Relaxed crystal structures

CsLaTi2O6 (P4/mmm), relaxed in r2SCAN:
{"group": "P4/mmm", "cell": {"a": 3.836, "c": 11.035}, "sites": [["La", "1a", 0, 0, 0], ["Cs", "1b", 0, 0, 0.5], ["Ti", "2h", 0.5, 0.5, 0.2004], ["O", "4i", 0, 0.5, 0.1408], ["O", "2h", 0.5, 0.5, 0.3514]]}

Ba3Ti3O6(BO3)2 (P-62m), relaxed in r2SCANh:
{"group": "P-62m", "cell": {"a": 8.778, "c": 3.802}, "sites": [["Ba", "3g", 0.5957, 0, 0.5], ["Ti", "3f", 0.2339, 0, 0], ["B", "2c", "1/3", "2/3", 0], ["O", "3f", 0.8147, 0, 0], ["O", "3g", 0.2634, 0, 0.5], ["O", "6j", 0.5043, 0.1862, 0]]}

RbYTi2O6 (P4/mmm), relaxed in r2SCAN:
{"group": "P4/mmm", "cell": {"a": 3.739, "c": 10.636}, "sites": [["Y", "1a", 0, 0, 0], ["Rb", "1b", 0, 0, 0.5], ["Ti", "2h", 0.5, 0.5, 0.1978], ["O", "4i", 0, 0.5, 0.1323], ["O", "2h", 0.5, 0.5, 0.355]]}
